Relaxed structures from a DFT study of one W atom on free-standing pristine monolayer 1H-MoS2, at 2% biaxial tension

They can include metastable forms and reference structures, such as a clean host or a free molecule. Learned potentials proposed many of the starting structures, and made any amorphous part.

A slab (Mo27S54W), relaxed in r2SCAN+rVV10:
82
Lattice="14.5613 8.407 0 -14.5613 8.407 0 0 0 17" pbc="T T F"
S -0.002 4.089 6.79
S -12.636 9.163 6.79
S 12.637 9.166 6.79
S -3.252 3.745 6.983
S 3.247 3.744 6.982
S -8.066 6.524 6.956
S -4.853 6.545 6.96
S 4.851 6.545 6.959
S 8.064 6.525 6.957
S -1.646 6.613 6.962
S 1.643 6.612 6.962
S -9.63 9.327 6.96
S -6.451 9.332 6.956
S 6.449 9.331 6.957
S 9.629 9.328 6.962
S -3.239 9.364 6.957
S -0.002 9.369 6.957
S 3.237 9.364 6.957
S -8.087 12.14 6.959
S -4.874 12.13 6.957
S -1.625 12.142 6.959
S 1.622 12.142 6.959
S 4.872 12.129 6.956
S 8.084 12.139 6.96
S -3.287 14.886 6.962
S -0.002 14.93 6.982
S 3.286 14.884 6.961
Mo 0.001 1.867 7.374
Mo -4.865 4.676 8.498
Mo 4.862 4.676 8.497
Mo 8.078 4.663 8.498
Mo -1.647 4.758 8.494
Mo 1.643 4.757 8.494
Mo -9.667 7.448 8.496
Mo 9.665 7.449 8.498
Mo -6.461 7.468 8.498
Mo -3.25 7.513 8.499
Mo -0.001 7.521 8.497
Mo 3.247 7.512 8.498
Mo 6.459 7.468 8.499
Mo -11.237 10.254 8.493
Mo -8.05 10.267 8.498
Mo -4.855 10.276 8.499
Mo -1.621 10.288 8.499
Mo 1.618 10.288 8.498
Mo 4.853 10.275 8.499
Mo 8.048 10.266 8.499
Mo 11.235 10.256 8.495
Mo -3.265 13.047 8.499
Mo 3.262 13.046 8.498
Mo -0.002 13.066 8.497
Mo 6.481 13.07 8.498
Mo -1.681 15.814 8.494
Mo 1.68 15.812 8.493
W 0.002 1.867 9.601
S -3.252 3.745 10.009
S 3.249 3.744 10.007
S -8.067 6.525 10.039
S -4.854 6.544 10.037
S 4.851 6.543 10.037
S 8.065 6.525 10.04
S -1.644 6.61 10.032
S 1.641 6.609 10.032
S -9.634 9.326 10.031
S -6.452 9.331 10.041
S 6.449 9.331 10.042
S 9.633 9.327 10.033
S -3.239 9.364 10.042
S -0.001 9.368 10.04
S 3.236 9.364 10.041
S -8.088 12.14 10.036
S -4.875 12.131 10.041
S -1.624 12.142 10.037
S 1.621 12.143 10.036
S 4.872 12.13 10.041
S 8.084 12.14 10.037
S -3.286 14.889 10.032
S -0.001 14.929 10.008
S 3.285 14.888 10.031
S -0.002 4.072 10.21
S -12.651 9.171 10.209
S 12.652 9.174 10.21

A slab (Mo27S54W), relaxed in r2SCAN+rVV10:
82
Lattice="14.5613 8.407 0 -14.5613 8.407 0 0 0 17" pbc="T T F"
S 1.573 0.908 5.933
S 0.009 3.836 5.882
S -11.235 6.498 5.882
S 12.866 9.308 5.933
S -0.068 14.896 5.933
S -3.263 3.719 5.967
S 3.212 3.679 6.008
S 6.443 3.72 6.02
S -8.077 6.533 5.976
S -4.868 6.538 5.986
S 4.84 6.506 6.01
S 8.074 6.522 6.018
S 11.301 6.525 6.007
S -1.639 6.571 5.962
S 1.619 6.553 5.976
S -9.77 9.35 6.008
S -6.507 9.346 6.01
S -0.022 9.347 5.985
S 3.228 9.33 5.986
S 6.468 9.313 6.001
S 9.696 9.337 6.006
S -3.263 9.353 6
S -4.877 12.139 6.018
S -1.628 12.136 6.006
S 1.589 12.129 5.967
S 4.871 12.11 5.962
S 8.083 12.122 5.985
Mo -0.092 1.934 7.366
Mo 1.628 15.768 7.366
Mo 3.118 1.801 7.546
Mo -3.232 1.871 7.525
Mo 4.818 4.636 7.549
Mo -4.865 4.663 7.517
Mo -1.635 4.687 7.467
Mo 1.607 4.675 7.499
Mo -9.71 7.461 7.499
Mo -6.483 7.465 7.528
Mo -3.251 7.475 7.521
Mo -0.012 7.477 7.511
Mo 3.223 7.468 7.528
Mo 6.454 7.454 7.548
Mo 9.697 7.468 7.549
Mo 12.937 7.47 7.518
Mo -8.138 10.262 7.549
Mo -4.88 10.27 7.548
Mo -1.633 10.272 7.538
Mo 1.605 10.27 7.517
Mo 4.848 10.262 7.521
Mo 8.079 10.265 7.538
Mo -3.246 13.072 7.549
Mo 0.004 13.08 7.525
Mo 3.241 13.055 7.467
Mo 6.468 13.065 7.511
Mo 8.065 4.657 7.558
S -0.019 3.736 8.981
S -3.229 3.751 9.037
S -8.104 6.528 9.049
S -1.627 6.528 9.039
S 1.601 6.533 9.049
S 1.633 12.143 9.037
S 4.839 12.142 9.039
S 3.226 14.931 8.981
S -1.522 0.911 9.108
S 3.16 3.675 9.068
S 6.433 3.715 9.092
S -4.862 6.53 9.058
S 4.821 6.517 9.078
S 8.074 6.532 9.088
S 11.325 6.539 9.072
S -9.799 9.307 9.068
S -6.507 9.325 9.078
S -3.253 9.331 9.072
S -0.007 9.333 9.061
S 3.223 9.339 9.058
S 6.454 9.332 9.073
S 9.711 9.348 9.071
S -4.868 12.134 9.088
S -1.611 12.144 9.071
S 8.079 12.142 9.061
S 0.027 15.041 9.108
W 0.918 0.531 9.309
S 1.889 1.092 11.118

A slab (Mo27S54W, net moment 4 μB), relaxed in r2SCAN+rVV10:
82
Lattice="14.5613 8.407 0 -14.5613 8.407 0 0 0 17" pbc="T T F"
S -3.258 3.727 6.24
S -4.881 6.531 6.241
S -1.641 6.528 6.241
S 8.071 6.527 6.241
S 11.31 6.531 6.24
S -3.258 9.33 6.236
S -0.021 9.329 6.236
S 3.215 9.323 6.241
S 6.451 9.328 6.236
S 9.687 9.33 6.236
S 12.926 9.335 6.25
S -4.873 12.133 6.242
S -1.638 12.132 6.236
S 1.598 12.13 6.241
S 4.833 12.13 6.241
S 8.068 12.133 6.236
S -0.014 14.934 6.25
S 1.607 0.928 6.308
S -0.023 3.727 6.26
S 3.215 3.714 6.308
S 6.453 3.726 6.262
S -8.117 6.528 6.252
S 1.594 6.521 6.25
S 4.836 6.521 6.251
S -9.737 9.335 6.309
S -6.497 9.335 6.252
S 3.216 14.932 6.261
Mo -0.046 1.87 7.803
Mo 3.215 1.857 7.832
Mo -4.878 4.66 7.775
Mo -1.65 4.665 7.784
Mo 1.573 4.674 7.804
Mo 4.856 4.674 7.805
Mo 8.08 4.665 7.785
Mo -9.727 7.434 7.806
Mo -6.492 7.461 7.786
Mo -3.259 7.464 7.775
Mo -0.026 7.468 7.779
Mo 3.215 7.462 7.785
Mo 6.456 7.467 7.779
Mo 9.689 7.464 7.775
Mo 12.922 7.461 7.784
Mo -8.086 10.277 7.806
Mo -4.867 10.265 7.78
Mo -1.639 10.264 7.772
Mo 1.596 10.261 7.775
Mo 4.834 10.261 7.775
Mo 8.069 10.264 7.772
Mo 11.297 10.265 7.778
Mo -3.253 13.067 7.775
Mo -0.024 13.059 7.779
Mo 3.215 13.053 7.784
Mo 6.454 13.059 7.78
Mo 1.596 15.84 7.804
S -3.268 3.727 9.315
S -0.048 3.74 9.337
S 6.478 3.741 9.338
S -8.093 6.506 9.328
S -4.872 6.526 9.314
S -1.647 6.536 9.316
S 8.077 6.537 9.316
S 11.303 6.526 9.313
S 1.587 6.553 9.327
S 4.843 6.553 9.328
S -6.465 9.325 9.328
S -3.25 9.33 9.313
S -0.024 9.335 9.312
S 3.215 9.332 9.314
S 6.454 9.335 9.312
S 9.681 9.33 9.312
S 12.896 9.326 9.326
S -4.862 12.135 9.316
S -1.641 12.127 9.312
S 1.593 12.12 9.316
S 4.837 12.12 9.316
S 8.072 12.127 9.312
S -0.038 14.913 9.326
S 3.215 14.903 9.338
S 1.526 0.882 9.431
S 3.215 3.807 9.432
S -9.659 9.289 9.433
W 3.213 1.857 10.764

A slab (Mo27S54W, net moment 2 μB), relaxed in r2SCAN+rVV10:
82
Lattice="14.5613 8.407 0 -14.5613 8.407 0 0 0 17" pbc="T T F"
S -1.62 1.288 6.79
S 11.019 6.363 6.791
S 0.305 14.768 6.791
S 1.63 0.942 6.983
S -6.472 3.743 6.96
S 3.233 3.742 6.96
S 6.447 3.723 6.957
S -3.265 3.811 6.962
S 0.026 3.81 6.962
S -11.249 6.526 6.962
S -8.07 6.529 6.957
S 4.831 6.529 6.957
S 8.011 6.526 6.962
S -4.857 6.562 6.957
S -1.619 6.567 6.957
S 1.619 6.562 6.957
S -9.704 9.337 6.96
S -6.492 9.328 6.957
S -3.243 9.339 6.96
S 0.005 9.339 6.96
S 3.254 9.328 6.957
S 6.466 9.337 6.96
S 9.692 9.35 6.983
S -4.905 12.083 6.962
S -1.619 12.127 6.982
S 1.667 12.083 6.962
S 4.877 12.13 6.957
Mo 12.944 7.474 7.374
Mo 3.244 1.874 8.498
Mo -3.265 1.956 8.495
Mo 0.025 1.956 8.494
Mo 8.048 4.647 8.497
Mo -8.079 4.666 8.499
Mo -4.868 4.71 8.499
Mo -1.619 4.718 8.498
Mo 1.629 4.71 8.499
Mo 4.841 4.666 8.499
Mo -12.856 7.453 8.495
Mo -9.668 7.464 8.499
Mo -6.473 7.473 8.5
Mo -3.239 7.485 8.499
Mo 0 7.485 8.499
Mo 3.235 7.473 8.499
Mo 6.43 7.464 8.499
Mo 9.618 7.454 8.494
Mo -4.883 10.245 8.499
Mo 1.645 10.245 8.499
Mo -8.101 10.268 8.499
Mo -1.619 10.264 8.497
Mo 4.863 10.268 8.499
Mo 8.078 10.281 8.498
Mo -3.298 13.011 8.494
Mo 0.06 13.01 8.495
Mo 3.276 13.054 8.498
W 12.943 7.474 9.601
S 1.631 0.942 10.009
S -6.472 3.742 10.037
S 3.233 3.741 10.037
S 6.448 3.723 10.04
S -3.262 3.808 10.033
S 0.024 3.807 10.032
S -11.253 6.525 10.033
S -8.07 6.529 10.042
S 4.832 6.529 10.041
S 8.015 6.525 10.032
S -4.857 6.562 10.042
S -1.619 6.566 10.04
S 1.618 6.562 10.041
S -9.705 9.338 10.037
S -6.492 9.329 10.041
S -3.242 9.34 10.037
S 0.004 9.34 10.037
S 3.254 9.328 10.042
S 6.467 9.338 10.037
S 9.691 9.35 10.009
S -4.903 12.087 10.032
S -1.619 12.126 10.009
S 1.665 12.087 10.033
S 4.876 12.13 10.04
S -1.62 1.272 10.21
S 11.035 6.371 10.209
S 0.29 14.777 10.21

A slab (Mo27S54W, net moment 2 μB), relaxed in r2SCAN+rVV10:
82
Lattice="14.5613 8.407 0 -14.5613 8.407 0 0 0 17" pbc="T T F"
S 11.098 6.409 6.664
S -4.889 6.602 6.843
S -0.004 9.319 6.845
S 3.273 9.28 6.843
S 8.068 12.152 6.845
S -1.638 1.187 6.863
S 6.438 3.718 6.928
S -3.271 3.826 6.867
S -0.009 3.78 6.933
S 1.626 6.514 6.888
S 4.852 6.471 6.897
S 8.057 6.524 6.871
S -8.107 6.559 6.887
S -1.634 6.581 6.853
S 6.477 9.299 6.857
S -6.531 9.374 6.897
S -3.27 9.368 6.857
S 9.698 9.39 6.855
S -4.884 12.124 6.871
S -1.581 12.111 6.856
S 1.678 12.069 6.868
S 4.881 12.109 6.853
S 0.209 14.8 6.86
S 3.269 14.917 6.932
S 3.202 3.649 6.979
S -9.801 9.357 6.978
S 1.493 0.863 7.142
Mo -1.645 15.862 7.785
Mo -3.316 1.996 8.438
Mo -4.9 4.744 8.375
Mo 8.087 4.67 8.428
Mo -1.646 4.763 8.423
Mo 3.253 7.446 8.413
Mo 6.467 7.446 8.417
Mo -6.487 7.502 8.413
Mo -3.259 7.512 8.389
Mo -0.009 7.482 8.397
Mo 9.702 7.51 8.358
Mo 1.657 10.199 8.376
Mo 4.876 10.237 8.389
Mo -4.879 10.286 8.417
Mo -1.625 10.263 8.389
Mo 8.075 10.276 8.389
Mo 0.07 12.945 8.438
Mo 3.302 13.008 8.422
Mo -3.208 13.055 8.358
Mo 6.474 13.067 8.397
Mo 4.835 4.641 8.477
Mo 1.609 4.692 8.466
Mo -9.694 7.456 8.466
Mo -8.125 10.275 8.476
Mo 3.159 1.825 8.561
Mo -0.137 2.054 8.619
Mo 1.709 15.669 8.617
S 11.619 6.709 9.684
S -6.478 3.744 9.922
S -3.335 3.893 9.932
S -4.873 6.586 9.932
S -1.648 6.616 9.946
S 8.132 6.557 9.932
W 13.77 7.95 9.896
S 0.002 9.333 9.923
S 3.267 9.302 9.933
S 6.479 9.323 9.937
S -3.248 9.358 9.937
S 9.68 9.357 9.929
S 1.705 11.98 9.933
S -1.619 12.112 9.929
S 4.905 12.08 9.945
S -4.818 12.173 9.932
S 3.204 3.732 10.036
S 6.482 3.743 10
S -0.028 3.942 10.04
S -8.055 6.517 9.959
S 4.857 6.529 9.975
S 1.616 6.581 9.96
S -9.728 9.316 10.036
S -6.479 9.35 9.975
S 3.398 14.82 10.039
S 1.402 0.81 10.151
S -1.795 1.568 10.336
S 0.46 14.476 10.336

A slab (Mo27S54W, net moment 2 μB), relaxed in r2SCAN+rVV10:
82
Lattice="14.5613 8.407 0 -14.5613 8.407 0 0 0 17" pbc="T T F"
S -3.769 14.459 6.518
S -6.407 3.709 7.033
S 7.845 6.387 6.95
S 9.99 9.218 6.955
S 6.507 9.296 7.017
S -4.975 11.954 7.027
S -1.587 12.068 6.997
S 4.888 12.127 7.03
S 1.627 12.153 7.044
S -3.167 3.85 7.109
S -11.278 6.519 7.062
S -8.067 6.52 7.083
S -4.842 6.548 7.098
S 4.792 6.491 7.101
S -1.595 6.59 7.128
S 1.637 6.584 7.134
S -6.519 9.289 7.111
S -3.259 9.31 7.087
S 0.013 9.336 7.074
S 3.257 9.337 7.05
S -8.18 12.054 7.112
S -1.41 1.345 7.155
S 3.214 3.713 7.194
S 0.081 3.908 7.187
S -9.751 9.32 7.161
S -0.124 15.035 7.172
S 1.61 0.948 7.292
Mo 11.985 7.758 7.5
Mo 9.49 7.27 8.375
Mo -3.291 12.944 8.421
Mo 8.166 10.213 8.513
Mo -3.134 2.03 8.646
Mo -4.837 4.679 8.619
Mo -9.679 7.417 8.648
Mo -6.47 7.442 8.641
Mo 6.44 7.429 8.582
Mo -3.233 7.49 8.649
Mo 3.251 7.514 8.639
Mo -4.893 10.214 8.634
Mo -1.626 10.266 8.593
Mo 1.647 10.287 8.586
Mo 4.899 10.261 8.557
Mo -6.54 13.004 8.582
Mo -0.018 13.008 8.597
Mo 6.514 13.03 8.574
Mo 3.279 13.054 8.588
Mo 4.838 4.649 8.683
Mo -1.582 4.787 8.709
Mo 1.666 4.782 8.733
Mo 0.018 7.529 8.66
Mo -8.11 10.219 8.676
Mo 1.748 15.74 8.71
Mo 0.08 2.177 8.839
Mo -11.313 10.259 8.752
W 13.751 8.071 9.164
S 11.502 6.681 9.576
S 9.755 9.196 9.975
S 8.066 6.472 10.108
S 6.548 9.334 10.072
S 3.286 9.395 10.133
S 8.118 12.041 10.094
S -4.84 12.148 10.091
S 1.64 12.117 10.116
S 4.904 12.099 10.107
S -1.677 12.152 10.079
S -3.257 3.844 10.215
S -8.054 6.454 10.158
S -4.856 6.529 10.174
S -1.612 6.647 10.222
S 4.862 6.56 10.177
S 1.66 6.669 10.225
S -9.686 9.269 10.233
S -6.478 9.293 10.201
S -3.234 9.356 10.169
S 0.017 9.408 10.152
S -8.088 12.104 10.191
S 3.349 14.839 10.214
S 3.262 3.754 10.265
S 0.064 4.01 10.339
S -12.932 9.273 10.267
S 0.172 14.748 10.359
S -1.589 1.394 10.482

A slab (Mo27S54W, net moment 2 μB), relaxed in r2SCAN+rVV10:
82
Lattice="14.5613 8.407 0 -14.5613 8.407 0 0 0 17" pbc="T T F"
S -1.603 1.201 6.939
S -3.216 3.982 6.889
S 0.013 3.978 6.89
S 7.881 6.363 6.881
S 3.479 14.77 6.879
S 0.191 14.855 6.946
S 3.193 3.684 6.968
S -8.003 6.483 6.958
S 4.799 6.484 6.959
S -4.84 6.606 6.956
S 1.636 6.608 6.956
S -1.601 6.686 6.951
S -13.046 9.234 7.029
S 9.839 9.243 7.026
S -9.749 9.274 6.965
S -6.503 9.325 6.955
S 3.297 9.327 6.955
S 6.541 9.276 6.965
S -3.241 9.395 6.962
S 0.037 9.395 6.962
S -8.18 12.046 6.953
S 4.973 12.047 6.954
S -4.917 12.092 6.961
S 1.708 12.096 6.962
S 8.161 12.091 6.967
S -1.604 12.154 6.968
S -3.402 14.847 6.957
Mo -3.2 2.287 8.5
Mo -0.001 2.278 8.5
Mo 4.798 4.609 8.5
Mo -4.829 4.75 8.5
Mo 1.623 4.753 8.5
Mo -1.602 4.854 8.5
Mo 9.366 7.164 8.5
Mo -9.618 7.384 8.5
Mo 6.416 7.387 8.5
Mo -6.45 7.479 8.499
Mo 3.245 7.48 8.5
Mo -3.229 7.551 8.5
Mo 0.026 7.553 8.5
Mo 11.642 8.189 8.5
Mo -11.362 10.214 8.5
Mo -8.142 10.207 8.499
Mo 4.935 10.208 8.5
Mo 8.151 10.217 8.5
Mo -4.9 10.26 8.5
Mo -1.601 10.305 8.5
Mo 1.694 10.263 8.5
Mo -6.595 12.977 8.5
Mo -3.276 12.983 8.5
Mo 0.071 12.992 8.5
Mo 3.389 12.978 8.5
Mo 6.558 13.016 8.5
Mo 1.996 15.57 8.5
W -0.311 16.57 8.5
S 3.193 3.684 10.031
S -8.003 6.484 10.042
S 4.799 6.484 10.041
S -4.84 6.607 10.043
S 1.636 6.608 10.044
S -1.601 6.686 10.049
S -13.045 9.234 9.972
S 9.839 9.243 9.974
S -9.748 9.274 10.034
S -6.504 9.325 10.044
S 3.297 9.326 10.045
S 6.541 9.276 10.035
S -3.241 9.394 10.037
S 0.037 9.395 10.038
S -8.18 12.046 10.046
S 4.973 12.047 10.046
S -4.917 12.092 10.038
S 1.708 12.096 10.038
S 8.161 12.092 10.033
S -1.604 12.154 10.032
S -3.403 14.846 10.043
S -1.603 1.201 10.062
S -3.216 3.983 10.111
S 0.013 3.979 10.11
S 7.881 6.363 10.118
S 3.479 14.77 10.121
S 0.191 14.855 10.055

A slab (Mo27S54W, net moment 2 μB), relaxed in r2SCAN+rVV10:
82
Lattice="14.5613 8.407 0 -14.5613 8.407 0 0 0 17" pbc="T T F"
S 0.001 14.622 5.88
W -0.003 15.742 7.691
S -3.241 3.718 7.93
S -0.001 3.724 7.929
S 3.238 3.718 7.93
S -4.856 6.546 7.929
S -1.62 6.544 7.913
S 1.618 6.544 7.913
S 4.854 6.546 7.929
S -13.014 9.257 7.891
S -6.477 9.34 7.943
S 6.475 9.34 7.944
S 13.01 9.258 7.893
S -3.233 9.368 7.924
S -0.001 9.373 7.911
S 3.231 9.368 7.924
S -8.086 12.141 7.941
S 8.084 12.141 7.941
S -1.603 12.227 7.934
S 1.601 12.227 7.934
S -11.317 6.542 8.02
S -8.096 6.539 7.963
S 8.094 6.539 7.963
S 11.316 6.542 8.02
S -9.7 9.315 7.964
S 9.697 9.316 7.964
S -4.858 12.149 7.952
S 4.856 12.149 7.953
Mo -0.001 7.488 9.444
Mo -0.001 1.862 9.482
Mo -8.081 4.667 9.491
Mo -4.851 4.672 9.463
Mo -1.619 4.669 9.453
Mo 1.617 4.669 9.452
Mo 4.848 4.672 9.463
Mo 8.079 4.667 9.49
Mo -9.686 7.467 9.534
Mo -6.464 7.472 9.481
Mo -3.229 7.485 9.454
Mo 3.227 7.485 9.454
Mo 6.462 7.472 9.481
Mo 9.684 7.467 9.534
Mo -11.327 10.257 9.476
Mo -8.092 10.276 9.484
Mo -4.856 10.276 9.474
Mo -1.606 10.311 9.453
Mo 1.604 10.311 9.453
Mo 4.854 10.276 9.474
Mo 8.09 10.276 9.485
Mo 11.324 10.258 9.476
Mo -3.246 13.072 9.502
Mo 3.244 13.073 9.503
Mo -0.001 13.201 9.456
Mo -12.843 7.507 9.634
Mo 12.84 7.508 9.636
S -6.457 3.74 11.017
S -3.238 3.736 10.995
S 3.236 3.735 10.994
S 6.455 3.74 11.016
S -0.001 3.751 10.994
S -8.053 6.528 11.04
S -4.832 6.544 11.001
S -1.612 6.548 10.983
S 1.609 6.548 10.983
S 4.83 6.543 11.001
S 8.051 6.528 11.039
S -6.467 9.341 11.016
S 6.465 9.341 11.016
S -9.71 9.361 11.034
S -3.216 9.357 10.992
S -0.001 9.362 10.982
S 3.213 9.356 10.992
S 9.708 9.361 11.034
S -4.867 12.123 11.025
S 4.864 12.123 11.026
S -1.581 12.18 10.994
S 1.579 12.18 10.994
S -1.629 1.006 11.068
S 1.627 1.004 11.067
S -3.317 14.876 11.12
S 3.314 14.876 11.119
S -0.001 14.986 11.068

A slab (Mo27S54W), relaxed in r2SCAN+rVV10:
82
Lattice="14.5613 8.407 0 -14.5613 8.407 0 0 0 17" pbc="T T F"
S -0.04 4.17 6.741
S 1.486 1.217 6.912
S -3.258 3.785 6.921
S -4.841 6.562 6.942
S -1.658 6.718 6.911
S 1.637 6.679 6.934
S 9.691 9.326 6.948
S 12.903 9.321 6.943
S -3.265 9.406 6.949
S -3.439 14.825 6.869
S 6.421 3.709 6.965
S 3.215 3.757 6.961
S -8.013 6.493 6.98
S 4.826 6.536 6.96
S 8.014 6.501 6.955
S -9.735 9.283 6.993
S -6.501 9.324 6.957
S 6.49 9.298 6.961
S 0.001 9.419 6.962
S 3.259 9.372 6.972
S -4.923 12.108 6.958
S 1.66 12.14 7.014
S 4.947 12.058 6.982
S 8.115 12.115 6.958
S -1.618 12.166 6.984
S 3.463 14.765 6.964
S 0.026 14.959 7.024
Mo -0.134 2.499 8.319
Mo 1.591 4.822 8.446
Mo -1.669 4.87 8.434
W 0.113 0.069 8.5
Mo -3.267 1.903 8.458
Mo 3.232 1.871 8.5
Mo 8.032 4.641 8.5
Mo -4.839 4.687 8.478
Mo 4.811 4.673 8.498
Mo 12.546 7.247 8.5
Mo 6.441 7.442 8.503
Mo 9.624 7.427 8.494
Mo -6.43 7.461 8.5
Mo 3.243 7.521 8.501
Mo -3.256 7.554 8.481
Mo -0.013 7.565 8.481
Mo -8.113 10.244 8.502
Mo 4.911 10.223 8.52
Mo 8.104 10.242 8.497
Mo -4.899 10.27 8.498
Mo -1.643 10.31 8.503
Mo 1.636 10.285 8.523
Mo -3.321 13.034 8.507
Mo 0.011 13.039 8.542
Mo 6.542 13.027 8.52
Mo -9.593 7.38 8.554
Mo 3.38 12.939 8.566
Mo 2.094 15.454 8.681
S -1.596 0.957 9.976
S -6.408 3.704 10.039
S 3.169 3.748 10.007
S 6.419 3.712 10.035
S -3.221 3.781 9.987
S -0.046 4.029 10.036
S -4.819 6.549 10.028
S 4.821 6.528 10.044
S 8.021 6.503 10.043
S 1.613 6.634 10.021
S -1.649 6.668 10.019
S -9.704 9.319 10.039
S -6.492 9.325 10.04
S 9.724 9.335 10.017
S -3.267 9.384 10.039
S -0.015 9.383 10.043
S -4.928 12.103 10.046
S 11.115 6.429 10.131
S -7.962 6.491 10.067
S -12.768 9.092 10.088
S 3.258 9.346 10.059
S 6.51 9.289 10.052
S 4.985 12.026 10.089
S -1.643 12.143 10.052
S 1.645 12.106 10.079
S -0.041 14.926 10.058
S 3.587 14.701 10.259

A slab (Mo27S54W, net moment 2 μB), relaxed in r2SCAN+rVV10:
82
Lattice="14.5613 8.407 0 -14.5613 8.407 0 0 0 17" pbc="T T F"
S -12.359 9.677 6.307
S 6.483 3.744 7.435
S 3.231 3.877 7.375
S -9.59 9.268 7.375
S 12.947 9.296 7.437
S -0.031 14.964 7.436
S -3.236 3.787 7.533
S -0.113 3.866 7.501
S -8.059 6.488 7.475
S -4.849 6.54 7.492
S 8.087 6.539 7.47
S -1.651 6.617 7.5
S 1.59 6.595 7.474
S 4.855 6.569 7.453
S -6.447 9.327 7.453
S 3.241 9.346 7.492
S 6.482 9.322 7.485
S 9.701 9.35 7.493
S -3.249 9.359 7.485
S -0.004 9.361 7.496
S -4.857 12.141 7.469
S -1.616 12.131 7.492
S 1.661 12.117 7.533
S 4.902 12.079 7.501
S 8.103 12.131 7.496
S 3.284 14.787 7.506
S -3.285 14.915 7.471
W 0.779 0.457 7.764
Mo 3.274 1.892 8.709
Mo -3.266 1.884 9.039
Mo -4.867 4.683 9.043
Mo 1.587 4.722 8.985
Mo 4.844 4.685 8.958
Mo 8.081 4.666 8.997
Mo -9.684 7.423 8.986
Mo -6.465 7.471 9.01
Mo -3.26 7.519 9.04
Mo -0.021 7.515 9.038
Mo 3.238 7.482 9.009
Mo 6.473 7.456 9.012
Mo 9.693 7.465 9.021
Mo 4.882 10.234 9.04
Mo -8.084 10.26 8.958
Mo -4.87 10.285 9.012
Mo -1.633 10.276 9.029
Mo 1.623 10.258 9.043
Mo 8.084 10.262 9.029
Mo -0.003 13.04 9.04
Mo 6.496 13.04 9.038
Mo -3.253 13.066 9.02
Mo -1.71 15.817 9.017
Mo -1.653 4.818 9.084
Mo 3.341 12.975 9.085
Mo -0.339 2.202 9.175
Mo 1.723 15.425 9.178
S 1.515 0.88 9.986
S 3.216 3.65 10.404
S -9.795 9.369 10.404
S 6.44 3.719 10.505
S -8.069 6.54 10.543
S 4.846 6.509 10.534
S 1.63 6.559 10.542
S -6.504 9.349 10.534
S -3.261 3.768 10.586
S 8.077 6.517 10.55
S -4.875 6.559 10.572
S -1.651 6.656 10.611
S 3.244 9.314 10.572
S 6.489 9.297 10.571
S 9.688 9.344 10.567
S 12.815 9.299 10.601
S -3.268 9.378 10.57
S -0.011 9.359 10.579
S -4.881 12.142 10.551
S -1.629 12.122 10.567
S 1.631 12.104 10.587
S 4.937 12.059 10.612
S 8.1 12.126 10.579
S -0.102 14.846 10.608
S -3.285 14.915 10.574
S 0.001 3.965 10.693
S -11.134 6.428 10.691

A slab (Mo27S54W, net moment 2 μB), relaxed in r2SCAN+rVV10:
82
Lattice="14.5613 8.407 0 -14.5613 8.407 0 0 0 17" pbc="T T F"
S 0.003 14.271 6.308
S -1.577 0.954 7.434
S 1.588 0.954 7.436
S -0.003 9.328 7.436
S -1.743 12.077 7.375
S 1.737 12.078 7.375
S -6.456 3.732 7.496
S -3.248 3.738 7.492
S 3.246 3.743 7.493
S 6.451 3.731 7.497
S 0.001 3.796 7.472
S -8.013 6.53 7.501
S -4.835 6.54 7.486
S -1.621 6.541 7.471
S 1.617 6.545 7.47
S 4.829 6.542 7.486
S 8.003 6.528 7.5
S -11.168 6.578 7.508
S 11.153 6.57 7.499
S -9.665 9.319 7.534
S -6.476 9.335 7.493
S -3.263 9.325 7.454
S 3.259 9.328 7.455
S 6.471 9.337 7.493
S 9.661 9.317 7.532
S -4.919 12.139 7.474
S 4.91 12.143 7.476
W -0.008 15.912 7.763
Mo -0.004 13.032 8.71
Mo -3.266 1.886 9.038
Mo 3.266 1.892 9.041
Mo 0.009 1.98 9.016
Mo -8.047 4.669 9.039
Mo -4.847 4.682 9.029
Mo -1.62 4.687 9.021
Mo 1.618 4.693 9.021
Mo 4.844 4.684 9.03
Mo 8.041 4.668 9.038
Mo -6.424 7.47 9.041
Mo -3.223 7.48 9.013
Mo -0.002 7.483 8.998
Mo 3.218 7.483 9.013
Mo 6.418 7.472 9.041
Mo -8.074 10.281 9.044
Mo -4.862 10.268 9.01
Mo -1.638 10.277 8.959
Mo 1.631 10.278 8.959
Mo 4.857 10.272 9.011
Mo 8.071 10.281 9.043
Mo -3.299 13.079 8.985
Mo 3.287 13.082 8.987
Mo -9.569 7.434 9.086
Mo 9.561 7.43 9.084
Mo -12.499 7.614 9.18
Mo 12.482 7.598 9.17
S -0.007 15.064 9.985
S -1.556 12.205 10.404
S 1.547 12.205 10.406
S -3.216 9.363 10.535
S -0.003 9.377 10.506
S 3.211 9.366 10.536
S -4.868 12.123 10.543
S 4.86 12.126 10.543
S -1.646 1.064 10.597
S 1.653 1.076 10.61
S -6.453 3.737 10.579
S 6.449 3.737 10.58
S -3.25 3.751 10.566
S 0 3.795 10.574
S 3.247 3.759 10.568
S -7.977 6.509 10.613
S -4.809 6.546 10.571
S 4.804 6.549 10.572
S 7.97 6.509 10.612
S -1.608 6.56 10.551
S 1.603 6.564 10.552
S -9.668 9.35 10.588
S -6.446 9.347 10.573
S 6.442 9.35 10.572
S 9.667 9.348 10.585
S -11.137 6.43 10.692
S 11.127 6.424 10.692
